Relaxed surfaces of Cs2Ga2B2O7 (P321)

Miller indices refer to the conventional cell with roughly a = 8.8 Å, c = 9.4 Å. A slab's termination, or an adsorbate's site, needn't be the most stable one. Unless it was free, the lattice is the bulk crystal's, which may come from another functional.

A (10-11) slab (12 B, 12 Cs, 12 Ga and 42 O atoms), relaxed in r2SCAN with the first 27 atoms held:
78
Lattice="8.7415 0 0 4.3707 12.2871 0 0 0 29.4264" pbc="T T F"
O 8.741 4.364 12.609
Ga 4.371 0.558 12.836
Cs 3.092 4.324 12.968
B 1.448 1.049 13.223
O 10.031 6.981 13.176
O 2.723 0.747 13.638
Ga 8.741 5.792 13.726
O 7.088 6.592 13.674
O 4.777 7.138 13.696
Cs 7.13 9.714 13.931
O 0.365 0.701 13.994
O 5.641 0.345 14.153
B 5.834 6.425 14.213
Cs 6.929 2.959 14.713
B 10.205 11.78 15.214
O 5.641 5.573 15.274
O 9.106 5.216 15.432
Cs 11.5 8.49 15.496
Ga 8.741 0.125 15.701
O 9.147 11.066 15.731
O 2.723 5.17 15.788
O 11.458 11.612 15.753
B 10.19 4.868 16.203
O 5.66 11.223 16.25
Cs 3.092 1.593 16.458
Ga 4.371 5.359 16.591
O 8.741 1.553 16.818
O 3.043 3.826 8.918
Cs 2.267 0.72 9.105
B 1.944 4.117 9.725
O 7.189 9.83 9.709
O 4.942 10.619 9.727
O 9.524 3.381 9.782
Ga 4.06 4.982 10.04
Cs 7.7 6.154 10.018
B 5.85 9.858 10.266
O 4.779 6.564 10.518
O 5.481 3.923 10.63
O 2.202 5.18 10.57
Ga 8.449 9.849 10.932
B 5.782 2.752 11.265
O 7.072 2.276 11.366
Ga 8.766 2.993 11.432
O 9.256 8.352 11.416
O 5.735 9.108 11.481
Cs 11.938 11.536 11.64
O 4.753 2.06 11.896
Ga 4.525 7.752 11.862
O 8.809 11.298 11.867
O 1.237 1.698 12.036
O 11.557 8.446 12.076
B 10.313 7.904 12.204
B 5.91 10.314 17.231
O 10.002 4.232 17.412
O 7.166 9.84 17.505
Ga 8.88 10.554 17.485
O 4.773 3.866 17.599
Cs 7.63 6.767 17.567
O 4.424 6.796 17.744
Ga 8.757 2.958 17.952
O 7.141 3.851 17.966
O 10.153 9.331 18.038
O 4.853 9.809 18.009
B 5.902 3.326 18.169
Ga 3.967 8.336 18.45
O 8.861 11.847 18.808
O 5.785 2.168 18.932
Ga 4.288 1.24 19.295
B 10.145 8.604 19.259
Cs 12.013 12.037 19.295
O 9.321 2.435 19.618
O 11.48 8.332 19.73
O 2.934 2.246 19.807
B 1.65 1.581 19.89
O 9.088 8.144 19.878
Cs 2.298 5.173 20.005
O 1.595 0.298 20.187
Cs 7.037 10.034 20.661

A (01-11) slab (18 B, 18 Cs, 18 Ga and 63 O atoms), relaxed in r2SCAN with the first 30 atoms held:
117
Lattice="8.7415 0 0 -4.3707 12.2871 0 0 0 34.1817" pbc="T T F"
O 1.244 1.741 15.245
B 5.83 8.132 15.158
Ga 0 7.79 15.414
Cs -1.612 11.42 15.438
B 1.448 2.758 16.15
O -3.082 8.805 16.344
O 0.406 9.348 16.317
Cs 3.092 6.029 16.4
Ga 4.371 2.264 16.533
O 2.723 3.088 16.543
O 0 6.368 16.526
O 0.365 3.423 16.673
O 2.717 9.195 16.842
O 5.641 3.491 17.058
B 1.464 9.677 17.134
O 4.371 0.853 17.637
Cs 7.594 0.853 17.637
Ga 0 4.941 17.643
Ga 4.371 9.052 17.63
B 5.834 4.315 18.14
O 1.27 10.502 18.216
O -1.654 4.798 18.432
O 4.735 10.57 18.6
O 4.371 7.624 18.747
O -1.648 10.905 18.731
Ga 0 11.729 18.74
O 1.289 5.187 18.929
Cs -1.279 7.963 18.873
O 4.777 4.645 18.957
B -2.923 11.234 19.124
O -3.104 10.293 7.123
Cs 2.446 0.578 7.989
B 5.196 9.746 8.137
O 2.782 3.608 8.543
O 0.54 2.768 8.608
B 1.483 3.476 9.152
O 4.752 9.189 9.204
Cs 2.607 6.848 9.34
Ga 3.965 3.443 9.853
Cs 7.365 1.549 10.155
O 4.292 1.817 10.437
O 1.474 4.134 10.426
O 4.841 4.884 10.388
O 1.557 9.014 10.717
B 1.583 10.339 10.708
O 2.797 11.047 10.664
Ga 4.334 10.115 10.835
O 0.414 11.117 10.818
O -1.604 4.587 10.97
O -3.007 11.328 10.976
B 5.936 5.183 11.197
Cs -1.137 8.519 11.451
Ga 4.358 0.393 11.607
Ga 0.105 4.404 11.633
O 4.574 8.892 12.122
B -2.851 12.075 12.116
O 5.739 6.087 12.205
O 2.733 0.335 12.47
O 0.45 5.899 12.667
O 2.79 6.367 12.693
O 0.063 3.013 12.822
Ga 4.407 7.236 12.782
O 5.673 0.804 12.858
O -3.922 12.261 12.983
Cs 3.054 3.379 13.125
B 1.512 6.619 13.147
Ga 0.004 1.534 13.84
Cs 2.567 10.285 13.827
B 5.85 1.283 14.117
O 1.31 7.552 14.15
Cs 6.947 4.727 14.526
O 4.781 7.48 14.585
O -1.639 8.075 14.624
O 7.106 1.317 14.693
O 4.758 1.726 14.843
Cs 2.74 2.549 19.719
Ga 4.391 6.198 19.848
O -3.132 12.179 20.114
B 1.474 5.741 20.177
O 4.723 0.016 20.463
Cs 2.595 9.213 20.606
O 2.749 5.929 20.669
O 7.069 0.137 20.79
Cs 7.246 3.439 20.901
O 0.397 6.07 20.987
O 5.661 6.399 21.18
B 5.794 0.241 21.295
Ga 4.378 12.211 21.507
Cs -1.292 10.462 21.805
B 5.876 7.235 22.236
O 0.339 1.439 22.481
O 4.561 10.71 22.511
O 5.574 0.552 22.617
O -1.585 7.573 22.635
Ga 0.093 6.791 22.663
O 2.716 1.659 22.82
O 4.807 7.749 22.957
B 1.416 2.004 23.118
O 1.313 8.136 23.051
O 6.537 3.862 23.535
Cs 3.337 5.083 23.51
Ga 4.21 1.126 23.74
Ga 4.528 9.388 23.754
O 1.157 3.032 23.993
O 0.148 5.668 24.106
B 1.524 8.908 24.169
Ga -0.399 3.953 24.268
O 2.795 9.344 24.511
B 6.218 3.09 24.645
O 5.072 2.371 24.797
O -0.65 12.012 24.807
O -2.737 9.661 24.935
Ga -1.068 10.313 24.894
O 0.412 9.264 24.968
Cs 7.373 0.054 25.17
O 7.258 3.12 25.584
Cs -2.03 6.831 25.64

A (0001) slab (12 B, 12 Cs, 12 Ga and 42 O atoms), relaxed in r2SCAN with the first 39 atoms held:
78
Lattice="8.7415 0 0 -4.3707 7.5704 0 0 0 33.9444" pbc="T T F"
O 4.371 2.523 12.839
Cs 2.558 0 13.029
Cs -1.279 2.216 13.029
Cs 3.092 5.355 13.029
O 0 5.047 13.219
Ga 4.371 2.523 14.652
Ga 0 5.047 15.023
O 4.735 0.824 15.25
O 2.717 3.057 15.25
O 5.66 3.689 15.25
O 7.094 0.516 15.433
O 1.27 1.169 15.433
O 4.748 5.886 15.433
B 5.819 0.003 15.451
B 1.464 2.53 15.451
B 5.83 5.038 15.451
O 0.406 3.376 15.694
O -1.65 5.531 15.694
O 1.244 6.234 15.694
Ga 0 0 16.077
O 0 0 17.868
Cs 3.224 0 17.868
Cs -1.612 2.792 17.868
Cs 2.759 4.779 17.868
Ga 0 0 19.659
O 5.615 1.337 20.042
O 2.721 2.04 20.042
O 4.777 4.194 20.042
O 0.377 1.685 20.303
B 1.459 2.532 20.285
B -2.907 5.041 20.285
O -3.1 6.401 20.303
O 2.723 7.055 20.303
B 1.448 7.568 20.285
O 1.289 3.882 20.486
O -1.654 4.513 20.486
O 0.365 6.746 20.486
Ga 4.371 2.523 20.713
Ga 0 5.047 21.084
O 0 0 8.224
Cs -1.373 2.61 8.382
Cs 2.798 5.076 8.382
Cs -1.424 7.455 8.382
Ga 0 0 9.998
O 5.571 1.327 10.294
O 2.734 2.082 10.294
O 4.807 4.161 10.294
B 1.47 2.549 10.591
B -2.898 5.023 10.591
B 1.428 7.569 10.591
O 0.419 1.677 10.702
O 1.27 3.907 10.706
O -1.623 4.517 10.706
O -3.128 6.368 10.702
O 0.352 6.717 10.706
O 2.708 7.095 10.702
Ga 4.371 2.523 11.046
Ga 0 5.047 11.423
O 4.371 2.523 22.503
Cs 2.602 0.009 22.81
Cs 7.433 2.249 22.81
Cs 3.077 5.312 22.81
O 0 5.047 22.878
Ga 4.371 2.523 24.356
Ga 0 5.047 24.724
O 4.792 0.798 24.779
O 2.666 3.022 24.779
O 5.655 3.751 24.779
B 1.447 2.536 25.148
B -2.898 5.049 25.148
B 1.451 7.555 25.148
O 0.342 3.318 25.232
O -1.668 5.616 25.232
O 1.327 6.207 25.232
O 7.082 0.573 25.341
O 1.326 1.15 25.341
O 4.704 5.846 25.341
Ga 0 0 25.576

A (11-20) slab (18 B, 18 Cs, 18 Ga and 63 O atoms), relaxed in r2SCAN with the first 39 atoms held:
117
Lattice="9.6779 0 0 0 15.1407 0 0 0 28.3451" pbc="T T F"
O 0.19 2.523 12.561
Ga 1.994 2.523 12.561
Ga 8.055 2.523 12.561
Ga 3.048 7.57 12.561
O 4.839 7.57 12.561
Ga 6.63 7.57 12.561
Ga 1.623 12.617 12.561
Ga 7.684 12.617 12.561
O 9.488 12.617 12.561
O 7.457 0.824 12.925
O 7.274 5.886 12.938
O 2.404 9.255 12.938
O 2.221 14.316 12.925
O 2.665 4.194 12.967
O 7.013 10.947 12.967
O 2.665 1.337 13.805
O 7.457 3.689 13.85
O 2.404 6.401 13.831
O 7.274 8.74 13.831
O 2.221 11.452 13.85
O 7.013 13.804 13.805
B 7.256 0.003 14.009
B 2.422 5.041 14.024
B 7.256 5.038 14.02
B 2.422 10.103 14.02
B 7.256 10.1 14.024
B 2.422 15.138 14.009
Cs 0 7.57 15.119
O 7.274 0.516 15.284
Cs 4.839 2.792 15.32
O 2.221 4.513 15.278
O 7.013 5.531 15.282
O 2.665 9.61 15.282
O 7.457 10.627 15.278
Cs 4.839 12.349 15.32
O 2.404 14.625 15.284
Cs 0 2.216 15.652
Cs 0 12.925 15.652
Cs 4.839 7.57 15.784
O 4.839 0 7.766
Ga 3.249 0.23 8.497
O 2.448 1.835 8.513
O 7.024 3.113 8.514
O 9.535 4.902 8.545
O 2.123 6.97 8.522
O 7.555 8.17 8.522
O 0.143 10.238 8.545
O 2.654 12.028 8.514
O 7.23 13.305 8.513
Ga 6.429 14.911 8.497
Ga 1.543 5.308 8.773
Ga 8.135 9.833 8.773
Ga 7.846 4.654 8.95
Ga 1.832 10.486 8.95
O 2.499 4.011 9.496
O 6.963 6.087 9.533
O 2.715 9.054 9.533
O 7.179 11.13 9.496
B 2.509 2.632 9.639
B 7.169 12.508 9.639
O 6.986 1.01 9.696
B 7.188 2.361 9.653
B 7.27 7.427 9.652
B 2.408 7.714 9.652
B 2.489 12.78 9.653
O 2.692 14.13 9.696
Cs 0 0 10.761
O 7.609 3.065 10.773
O 2.068 12.075 10.773
O 2.682 2.079 10.872
O 2.377 7.097 10.871
O 7.301 8.044 10.871
O 6.996 13.062 10.872
Cs 4.898 4.702 11.243
Cs 4.78 10.439 11.243
Cs 4.839 0 11.886
Cs 0.116 5.432 11.855
Cs 9.562 9.709 11.855
O 4.839 0 16.65
O 9.483 5.114 16.77
O 0.195 10.027 16.77
Ga 3.067 0.048 16.963
Ga 7.684 4.996 16.981
Ga 1.611 5.101 16.969
Ga 8.067 10.04 16.969
Ga 1.994 10.145 16.981
Ga 6.611 15.092 16.963
O 2.383 1.734 17.205
O 7.048 3.293 17.239
O 2.252 6.808 17.154
O 7.426 8.333 17.154
O 2.63 11.848 17.239
O 7.295 13.407 17.205
O 6.974 6.213 18.142
O 2.704 8.928 18.142
O 7.296 1.102 18.191
O 2.269 3.924 18.168
O 7.409 11.217 18.168
O 2.382 14.039 18.191
B 7.479 2.495 18.329
B 2.669 2.58 18.299
B 2.338 7.572 18.343
B 7.34 7.569 18.343
B 2.199 12.646 18.329
B 7.009 12.561 18.299
O 3.308 2.185 19.391
O 8.076 2.989 19.404
O 1.602 12.152 19.404
O 6.37 12.956 19.391
Cs 0 0 19.639
O 2.148 7.076 19.558
O 7.53 8.064 19.558
Cs 4.56 4.968 19.702
Cs 5.118 10.173 19.702
Cs 9.424 5.414 20.132
Cs 0.254 9.727 20.132
Cs 4.839 0 20.227

A (11-20) slab (18 B, 18 Cs, 18 Ga and 63 O atoms), relaxed in r2SCAN with the first 39 atoms held:
117
Lattice="9.6779 0 0 0 15.1407 0 0 0 28.3451" pbc="T T F"
O 0.19 2.523 12.561
Ga 1.994 2.523 12.561
Ga 8.055 2.523 12.561
Ga 3.048 7.57 12.561
O 4.839 7.57 12.561
Ga 6.63 7.57 12.561
Ga 1.623 12.617 12.561
Ga 7.684 12.617 12.561
O 9.488 12.617 12.561
O 7.457 0.824 12.925
O 7.274 5.886 12.938
O 2.404 9.255 12.938
O 2.221 14.316 12.925
O 2.665 4.194 12.967
O 7.013 10.947 12.967
O 2.665 1.337 13.805
O 7.457 3.689 13.85
O 2.404 6.401 13.831
O 7.274 8.74 13.831
O 2.221 11.452 13.85
O 7.013 13.804 13.805
B 7.256 0.003 14.009
B 2.422 5.041 14.024
B 7.256 5.038 14.02
B 2.422 10.103 14.02
B 7.256 10.1 14.024
B 2.422 15.138 14.009
Cs 0 7.57 15.119
O 7.274 0.516 15.284
Cs 4.839 2.792 15.32
O 2.221 4.513 15.278
O 7.013 5.531 15.282
O 2.665 9.61 15.282
O 7.457 10.627 15.278
Cs 4.839 12.349 15.32
O 2.404 14.625 15.284
Cs 0 2.216 15.652
Cs 0 12.925 15.652
Cs 4.839 7.57 15.784
O 4.839 0 7.738
Ga 3.224 0.19 8.434
Ga 6.453 14.951 8.434
O 2.431 1.806 8.523
O 7.084 3.125 8.503
O 2.215 6.957 8.513
O 7.463 8.183 8.513
O 2.594 12.016 8.503
O 7.247 13.335 8.523
O 9.539 5.04 8.632
O 0.139 10.1 8.632
Ga 1.581 5.318 8.789
Ga 8.097 9.822 8.789
Ga 7.856 4.68 8.966
Ga 1.822 10.46 8.966
O 2.502 3.988 9.487
O 6.922 6.09 9.529
O 2.756 9.051 9.529
O 7.176 11.153 9.487
B 7.21 2.371 9.648
B 2.505 2.608 9.638
B 7.227 7.43 9.646
B 2.451 7.711 9.646
B 7.172 12.533 9.638
B 2.468 12.77 9.648
O 6.984 1.027 9.688
O 2.694 14.114 9.688
Cs 0 0 10.74
O 7.61 3.077 10.777
O 2.068 12.064 10.777
O 2.68 2.072 10.879
O 2.381 7.097 10.869
O 7.297 8.043 10.869
O 6.998 13.068 10.879
Cs 4.893 4.69 11.235
Cs 4.784 10.451 11.235
Cs 4.839 0 11.834
Cs 0.117 5.438 11.857
Cs 9.561 9.703 11.857
O 4.839 0 16.676
O 9.482 5.116 16.785
O 0.196 10.024 16.785
Ga 3.062 0.045 16.961
Ga 7.682 5.001 16.979
Ga 1.613 5.1 16.966
Ga 8.065 10.041 16.966
Ga 1.996 10.14 16.979
Ga 6.616 15.096 16.961
O 2.38 1.73 17.215
O 7.048 3.298 17.247
O 2.255 6.805 17.16
O 7.423 8.335 17.16
O 2.63 11.843 17.247
O 7.298 13.411 17.215
O 6.972 6.214 18.145
O 2.706 8.927 18.145
O 7.3 1.105 18.192
O 2.268 3.924 18.169
O 7.41 11.217 18.169
O 2.378 14.036 18.192
B 7.471 2.497 18.336
B 2.657 2.579 18.307
B 2.343 7.571 18.345
B 7.335 7.569 18.345
B 2.207 12.644 18.336
B 7.021 12.561 18.307
O 3.28 2.184 19.41
O 8.05 2.99 19.422
O 1.628 12.151 19.422
O 6.397 12.956 19.41
Cs 0 0 19.644
O 2.158 7.075 19.561
O 7.52 8.065 19.561
Cs 4.565 4.963 19.7
Cs 5.112 10.178 19.7
Cs 9.426 5.41 20.127
Cs 0.251 9.731 20.127
Cs 4.839 0 20.211

A (01-11) slab (12 B, 12 Cs, 12 Ga and 42 O atoms), relaxed in r2SCAN with the first 31 atoms held:
78
Lattice="8.7415 0 0 -4.3707 12.2871 0 0 0 28.6143" pbc="T T F"
O 2.717 0.134 12.121
O 0.365 5.906 12.289
O 0 2.96 12.436
O 2.723 6.24 12.42
Ga 4.371 7.065 12.429
O 5.66 0.523 12.618
Cs 3.092 3.299 12.562
O -3.965 12.268 12.646
B 1.448 6.57 12.813
Ga 0 1.539 13.548
Cs 2.759 10.196 13.525
O 1.244 7.587 13.718
B 5.83 1.197 13.805
O 4.748 7.596 14.153
O 7.092 1.308 14.343
Cs 6.929 4.664 14.307
O -1.65 8.02 14.272
O 4.748 1.733 14.461
B 5.83 8.132 14.81
O 1.244 1.741 14.896
Ga 0 7.79 15.066
Cs -1.612 11.42 15.09
B 1.448 2.758 15.801
O -3.082 8.805 15.996
O 0.406 9.348 15.968
Cs 3.092 6.029 16.052
Ga 4.371 2.264 16.185
O 2.723 3.088 16.195
O 0 6.368 16.178
O 0.365 3.423 16.325
O 2.717 9.195 16.493
O 2.64 3.641 8.149
O 0.211 3.815 8.128
B 1.347 3.816 8.736
Cs 7.236 1.762 8.915
Cs 2.603 6.789 9.144
Ga 3.776 3.361 9.477
O 3.053 11.05 9.515
O 4.759 4.776 10.021
O 1.513 4.066 10.163
B 1.891 10.672 10.208
O 0.694 11.326 10.192
O 4.32 1.888 10.28
O 7.069 4.514 10.601
Ga 4.087 9.921 10.596
B 5.833 5.005 10.883
O 2.127 9.538 10.966
O -3.094 10.843 10.986
O 4.636 8.258 11.068
Cs -1.013 8.522 11.15
Ga 4.369 0.352 11.26
Ga 0.033 4.351 11.27
B -2.898 11.872 11.871
O 5.592 5.739 12.03
O 5.683 3.422 16.75
B 1.471 9.648 16.779
Cs 7.645 0.922 17.3
Ga 0.057 4.955 17.311
Ga 4.377 9.066 17.273
O 4.422 0.915 17.445
B 5.922 4.247 17.809
O 1.27 10.493 17.883
Ga -0.199 11.545 17.936
O -1.605 4.773 18.094
O 4.691 10.519 18.31
O 4.321 7.625 18.45
O -1.681 10.722 18.407
O 1.355 5.266 18.607
Cs -1.365 7.849 18.561
B -2.964 11.358 18.579
O 4.84 4.549 18.65
O 1.288 0.324 18.941
Ga 4.046 6.039 19.164
Cs 2.557 2.682 19.554
B 1.487 6.113 19.735
O 0.671 7.033 20.178
O 2.775 5.937 20.385
Cs 2.523 9.196 20.466

A (10-12) slab (18 B, 18 Cs, 18 Ga and 63 O atoms), relaxed in r2SCAN with the first 64 atoms held:
117
Lattice="8.7415 0 0 0 17.9695 0 0 0 31.5112" pbc="T T F"
Cs 3.092 0.701 12.577
O 0.377 5.088 12.627
Ga 4.371 4.16 12.733
O 5.615 5.521 12.659
O 2.721 4.929 13.038
B 1.459 4.383 13.098
B 5.834 13.367 13.093
O 4.777 12.523 13.344
O 7.088 13.031 13.546
O 1.289 3.138 13.656
Ga 0 1.834 13.779
O 0 7.818 13.771
Cs 3.224 7.818 13.771
Ga 0 13.803 13.762
Cs 6.929 16.803 13.771
O 1.289 12.499 13.886
O 7.088 2.606 13.996
O 4.777 3.114 14.198
B 5.834 2.269 14.449
B 1.459 11.254 14.444
O 2.721 10.708 14.504
Ga 4.371 11.477 14.809
O 5.615 10.115 14.882
O 0.377 10.549 14.915
Cs 3.092 14.936 14.964
O 0.365 0.725 15.198
O 5.641 1.114 15.167
Cs 7.13 5.466 15.274
Ga 0 8.783 15.28
O 0 14.779 15.29
O 2.723 0.563 15.519
B 1.448 0.14 15.81
B 5.819 9.118 15.809
O 7.094 8.695 16.1
Ga 4.371 0.475 16.339
Cs 2.759 3.792 16.344
O 4.371 12.449 16.329
O 4.735 8.534 16.42
O 1.27 8.145 16.452
Cs 7.462 12.291 16.655
O 4.748 16.679 16.704
O 1.244 17.112 16.736
Ga 0 15.751 16.81
O 7.092 16.52 17.115
B 1.464 6.989 17.17
B 5.83 15.974 17.175
O 0.406 6.144 17.421
O 2.717 6.652 17.623
O 5.66 14.729 17.733
O 4.371 1.44 17.848
Cs 7.594 1.44 17.848
Ga 4.371 7.424 17.839
Cs 2.558 10.425 17.848
Ga 4.371 13.425 17.857
O 5.66 6.12 17.963
O 2.717 14.197 18.073
O 0.406 14.705 18.275
B 5.83 4.875 18.521
B 1.464 13.86 18.526
O 7.092 4.329 18.581
Ga 0 5.098 18.886
O 1.244 3.737 18.96
O 4.748 4.171 18.992
Cs 7.462 8.558 19.041
Cs 2.996 16.625 8.284
O 2.899 1.649 8.496
O 0.678 0.852 9.19
B 1.813 1.594 9.379
O 4.277 14.174 9.73
Cs 7.26 14.469 9.783
O 5.384 1.068 9.961
Ga 3.939 2.254 9.972
O 7.022 17.314 10.32
B 5.724 17.783 10.384
O 2.088 2.247 10.56
Cs 7.551 3.39 10.584
Ga 8.714 17.955 10.674
O 1.124 16.48 10.751
O 4.735 16.957 10.884
O 4.653 3.462 11.078
Cs 2.745 12.198 11.18
Ga 4.312 15.172 11.188
O 7.094 6.897 11.332
O 4.869 7.631 11.627
B 1.381 15.527 11.71
B 5.738 6.678 11.856
O 2.666 15.224 12.089
Cs 6.692 9.956 12.163
O 8.672 0.796 12.291
O 0.321 14.824 12.259
O 5.61 14.537 12.407
Ga 8.361 6.658 12.511
Ga 3.89 2.623 19.056
O 4.771 12.219 19.174
O 4.415 8.445 19.304
O 1.299 12.716 19.295
Cs 2.613 16.968 19.373
O 7.09 12.321 19.679
B 1.27 2.673 19.891
B 5.821 11.715 19.874
O 2.614 2.213 20.196
Ga 8.726 11.878 20.158
O 0.234 2.067 20.404
O 0.043 5.896 20.533
O 5.755 10.629 20.673
O 0.4 10.298 20.841
Ga 4.434 9.365 20.896
O 2.777 10.159 21.068
Cs 3.252 5.857 21.158
B 1.569 9.592 21.184
O 1.394 8.264 21.534
Ga 8.606 7.307 21.592
Cs 7.093 3.542 21.976
O 5.971 6.022 22.228
B 5.956 7.349 22.226
O 4.811 8.133 22.174
O 7.18 8.098 22.222

A (10-12) slab (30 B, 30 Cs, 30 Ga and 105 O atoms), relaxed in r2SCAN with the first 64 atoms held:
195
Lattice="8.7415 0 0 0 17.9695 0 0 0 39.6656" pbc="T T F"
Cs 7.462 12.291 16.655
O 4.748 16.679 16.704
O 1.244 17.112 16.736
Ga 0 15.751 16.81
O 7.092 16.52 17.115
B 1.464 6.989 17.17
B 5.83 15.974 17.175
O 0.406 6.144 17.421
O 2.717 6.652 17.623
O 5.66 14.729 17.733
O 4.371 1.44 17.848
Cs 7.594 1.44 17.848
Ga 4.371 7.424 17.839
Cs 2.558 10.425 17.848
Ga 4.371 13.425 17.857
O 5.66 6.12 17.963
O 2.717 14.197 18.073
O 0.406 14.705 18.275
B 5.83 4.875 18.521
B 1.464 13.86 18.526
O 7.092 4.329 18.581
Ga 0 5.098 18.886
O 1.244 3.737 18.96
O 4.748 4.171 18.992
Cs 7.462 8.558 19.041
O 1.27 12.705 19.244
O 4.735 12.316 19.276
Ga 4.371 2.405 19.357
O 4.371 8.4 19.367
Cs 2.759 17.057 19.352
O 7.094 12.154 19.596
B 1.448 2.739 19.886
B 5.819 11.731 19.887
O 2.723 2.317 20.177
O 0 6.07 20.406
Ga 0 12.066 20.416
Cs 7.13 15.383 20.422
O 5.641 1.766 20.529
O 0.365 2.155 20.498
Cs 3.092 5.913 20.732
O 0.377 10.3 20.781
O 5.615 10.734 20.813
Ga 4.371 9.372 20.887
B 5.834 0.61 21.247
O 2.721 10.141 21.192
B 1.459 9.595 21.252
O 4.777 17.735 21.498
O 7.088 0.274 21.7
O 1.289 8.35 21.81
Ga 0 1.046 21.917
Cs 6.929 4.046 21.925
Ga 0 7.046 21.934
O 0 13.031 21.925
Cs 3.224 13.031 21.925
O 1.289 17.711 22.04
O 7.088 7.818 22.15
O 4.777 8.326 22.352
B 5.834 7.482 22.603
B 1.459 16.466 22.598
O 2.721 15.92 22.658
O 5.615 15.328 23.037
Ga 4.371 16.689 22.963
Cs 3.092 2.179 23.118
O 0.377 15.761 23.069
Cs 3.005 16.617 8.323
O 3.027 1.655 8.671
O 0.794 0.887 9.322
B 1.979 1.53 9.581
O 4.282 14.132 9.766
Cs 7.231 14.417 9.807
Ga 4.078 2.277 10.139
O 5.519 1.124 10.315
Cs 7.664 3.368 10.312
O 7.058 17.264 10.337
B 5.78 17.763 10.505
O 1.126 16.416 10.743
Ga 0.008 17.913 10.714
O 2.307 2.039 10.825
O 4.768 3.796 10.788
O 4.754 16.92 10.88
Cs 2.778 12.095 11.154
Ga 4.288 15.143 11.214
O 7.221 7.031 11.347
O 5.027 7.906 11.707
B 1.359 15.47 11.714
B 5.88 6.929 11.88
O 2.638 15.166 12.11
Cs 6.924 10.05 12.242
O 8.662 0.743 12.323
O 0.282 14.792 12.262
O 0.454 4.849 12.392
Ga 4.527 4.356 12.499
Ga 8.393 6.418 12.519
O 5.536 14.563 12.504
O 5.713 5.781 12.714
Cs 3.127 0.401 12.88
O 2.788 4.872 12.916
B 1.578 4.25 12.987
B 5.766 13.368 13.132
O 4.723 12.476 13.33
O 7.026 13.005 13.553
Ga 0.032 1.848 13.743
O 1.378 3.099 13.701
O 0.132 7.495 13.835
Ga 8.688 13.771 13.756
Cs 6.919 16.835 13.801
O 4.82 3.106 13.865
Cs 3.247 7.711 13.867
O 1.225 12.441 13.867
O 7.144 2.642 14.033
B 5.842 2.306 14.315
B 1.408 11.177 14.382
O 2.681 10.682 14.546
O 0.316 10.397 14.703
Ga 4.337 11.45 14.821
O 5.625 10.129 14.907
Cs 3.075 14.9 14.994
O 5.565 1.193 15.101
O 0.361 0.738 15.202
Ga 8.74 8.663 15.228
O 8.74 14.756 15.286
Cs 7.025 5.321 15.441
O 2.695 0.665 15.652
B 5.816 9.09 15.786
B 1.428 0.182 15.852
O 7.072 8.567 15.99
Cs 2.843 3.783 16.244
Ga 4.389 0.491 16.338
O 4.378 12.443 16.331
O 1.253 8.158 16.475
O 4.738 8.564 16.453
O 5.625 6.334 23.332
O 0.021 2.045 23.429
O 0.347 5.955 23.367
Ga 0.044 13.992 23.434
Cs 7.167 10.692 23.484
O 2.695 5.858 23.743
B 5.829 14.273 23.904
B 1.428 5.389 24.005
Cs 2.649 9.165 24.222
O 7.117 13.884 24.188
O 4.786 13.581 24.465
O 4.322 17.692 24.459
Ga 4.335 5.881 24.574
O 1.263 13.305 24.642
Cs 7.412 17.565 24.782
O 1.228 4.379 24.915
Ga 8.705 3.01 24.964
O 7.079 3.847 25.163
O 4.722 4.218 25.258
B 5.808 3.357 25.367
B 1.517 12.176 25.389
O 5.626 2.035 25.643
O 2.794 11.788 25.693
O 4.328 7.2 25.84
O 0.466 11.381 25.807
Ga 4.399 0.723 25.993
Ga 4.445 12.534 25.98
Cs 2.735 15.604 26.003
Cs 7.542 6.651 26.054
O 5.727 11.193 26.093
O 2.749 1.516 26.219
O 0.409 1.932 26.391
B 1.502 1.165 26.661
B 6.003 10.107 26.878
O 7.28 9.59 26.973
Cs 7.47 13.839 26.998
Ga 3.774 8.194 27.211
O 1.688 8.889 27.157
Ga 0.288 10.194 27.21
O 4.874 17.52 27.301
O 1.386 0.006 27.43
O 4.529 13.638 27.377
Cs 2.611 4.326 27.566
O 4.985 9.464 27.598
O 7.187 17.563 27.828
B 5.911 16.968 27.993
B 1.526 7.797 28.13
Ga 0.089 17.079 28.252
O 0.37 7.33 28.496
O 2.814 7.337 28.486
O 5.817 15.854 28.743
O 0.368 10.876 28.903
O 0.522 15.474 28.86
Ga 4.544 14.545 28.982
B 1.683 14.77 29.23
O 2.892 15.346 29.156
Ga 0.007 12.452 29.629
O 1.522 13.438 29.566
Cs 3.416 10.959 29.848
O 7.306 13.378 30.002
Cs 7.102 8.724 30.072
B 6.143 12.613 30.316
O 4.956 13.336 30.275
O 6.24 11.313 30.566
